Relaxed structures from a DFT study of Si on C's site next to interstitial N in SiC (P63mc); 4H polytype, on the C site with 4 Si at 1.88 to 1.90 Å

They can include metastable forms, forms that only their symmetry keeps from distorting, and reference structures, such as a clean host or a free molecule. Many lattices were held, and may come from another functional. Learned potentials proposed many of the starting structures, and made any amorphous part.

A supercell with the defect (79 C, 1 N and 81 Si atoms, charge +1), relaxed in r2SCAN:
161
Lattice="-6.1558 10.6622 0 7.6948 -2.6655 -10.0772 -12.3116 -5.3311 0" pbc="T T T"
Si -4.616 -2.673 -10.057
Si -1.541 -2.669 -10.064
Si -6.157 -0.001 -10.067
Si -3.074 0.006 -10.061
Si 6.147 -0.012 -10.06
Si -7.695 2.666 -10.056
Si 4.616 2.663 -10.071
Si 3.067 5.329 -10.061
Si -3.074 -5.347 -10.049
C 4.516 -2.6 -8.351
C 0.03 5.268 -8.311
C -3.087 -5.353 -8.165
C -6.166 -5.346 -8.172
C -7.695 -2.675 -8.185
C -4.623 -2.669 -8.176
C -1.558 -2.667 -8.183
C 1.495 -2.648 -8.218
C -9.231 -0.008 -8.171
C -6.152 0 -8.183
C -3.08 0.014 -8.177
C -0.012 0.007 -8.19
C 3.06 0.001 -8.204
C -10.794 2.643 -8.197
C -7.697 2.665 -8.178
C -4.612 2.676 -8.19
C -1.535 2.684 -8.185
C 1.54 2.655 -8.202
C -6.157 5.333 -8.187
C -3.075 5.349 -8.203
Si -0.108 7.087 -7.928
Si -6.158 -3.566 -7.551
Si -3.093 -3.567 -7.552
Si -0.027 -3.55 -7.563
Si -7.683 -0.899 -7.555
Si -4.613 -0.887 -7.554
Si -1.548 -0.886 -7.559
Si 1.519 -0.879 -7.57
Si 4.588 -0.89 -7.586
Si -6.147 1.779 -7.556
Si -3.071 1.796 -7.563
Si 0.002 1.784 -7.569
Si 3.077 1.766 -7.566
Si 1.556 4.419 -7.567
Si -4.613 4.452 -7.569
Si -1.513 4.474 -7.621
Si -3.134 7.141 -7.619
Si -4.635 -6.253 -7.545
Si -9.231 1.764 -7.536
Si -7.692 4.435 -7.547
Si -0.853 6.684 -5.925
C -7.727 -6.194 -5.675
C -9.199 -3.6 -5.669
C -6.145 -3.588 -5.66
C -3.106 -3.58 -5.662
C -10.617 -1.06 -5.67
C -7.639 -0.92 -5.666
C -4.592 -0.884 -5.665
C -1.549 -0.885 -5.667
C 1.509 -0.868 -5.671
C -6.091 1.775 -5.664
C -3.029 1.84 -5.667
C 0.009 1.8 -5.668
C -7.679 4.437 -5.657
C -4.603 4.455 -5.675
C -1.414 4.699 -5.682
C -6.222 7.115 -5.67
C -3.261 7.139 -5.692
C -9.082 1.76 -5.649
C -10.787 4.35 -5.648
N -11.592 1.317 -5.34
Si -6.154 -5.371 -5.033
Si -10.707 -2.763 -5.027
Si -7.673 -2.694 -5.038
Si -4.621 -2.674 -5.044
Si -1.582 -2.669 -5.046
Si -9.148 -0.03 -5.04
Si -6.125 -0.005 -5.047
Si -3.063 0.023 -5.047
Si -0.022 0.01 -5.044
Si 3.059 0.002 -5.037
Si -7.607 2.665 -5.031
Si -4.586 2.685 -5.044
Si -1.49 2.703 -5.024
Si -9.239 5.301 -5.039
Si -6.159 5.345 -5.045
Si -3.128 5.385 -5.017
Si -4.73 8.026 -5.043
Si -10.579 2.604 -4.939
Si -1.888 8.176 -4.856
Si -11.96 -0.241 -4.797
C -4.625 -2.669 -3.161
C -6.158 -0.003 -3.167
C -3.082 0.013 -3.166
C -0.006 0.006 -3.158
C -4.605 2.684 -3.165
C -1.526 2.692 -3.15
C -9.236 5.323 -3.158
C -6.148 5.335 -3.162
C -7.708 7.997 -3.163
C -4.636 8.005 -3.15
C -9.239 -5.342 -3.142
C -10.764 -2.689 -3.134
C -7.693 -2.678 -3.15
C -9.224 -0.011 -3.147
C -10.735 2.669 -3.082
C -7.674 2.67 -3.143
C -12.314 5.318 -3.149
C -3.075 5.346 -3.147
C -12.276 -0.059 -3.017
C -13.89 2.685 -3.044
Si -4.633 0.903 -2.557
Si -10.771 -4.456 -2.506
Si -7.695 -4.452 -2.513
Si -9.225 -1.79 -2.508
Si -6.157 -1.779 -2.528
Si -3.09 -1.776 -2.546
Si -13.845 0.879 -2.496
Si -10.736 0.889 -2.459
Si -7.687 0.891 -2.522
Si -1.542 0.894 -2.538
Si -15.428 3.567 -2.453
Si -12.299 3.556 -2.499
Si -9.207 3.564 -2.485
Si -6.145 3.561 -2.521
Si -3.077 3.562 -2.515
Si -10.772 6.216 -2.526
Si -7.697 6.211 -2.548
Si -4.626 6.232 -2.513
Si -6.171 8.889 -2.532
Si -12.293 -1.825 -2.438
C -4.661 0.911 -0.689
C -7.694 6.196 -0.67
C -9.24 8.888 -0.66
C -10.771 -4.45 -0.616
C -12.31 -1.802 -0.571
C -9.239 -1.783 -0.612
C -6.163 -1.774 -0.633
C -13.848 0.882 -0.61
C -10.768 0.888 -0.586
C -7.712 0.893 -0.631
C -1.544 0.893 -0.65
C -15.407 3.557 -0.581
C -12.31 3.553 -0.611
C -9.227 3.562 -0.602
C -6.156 3.558 -0.632
C -3.076 3.553 -0.623
C -13.853 6.215 -0.62
C -10.772 6.221 -0.631
C -4.616 6.222 -0.621
C -6.154 8.883 -0.646
Si -3.131 0.032 -0.109
Si -7.689 7.965 -0.089
Si -7.696 -2.668 0.001
Si -6.177 0.01 -0.028
Si -0.001 -0.005 -0.026
Si -7.694 2.669 0
Si -4.628 2.667 -0.017
Si -12.31 5.333 0
Si -9.23 5.338 -0.008
Si -6.157 5.327 -0.013
Si -10.776 8.003 -0.024
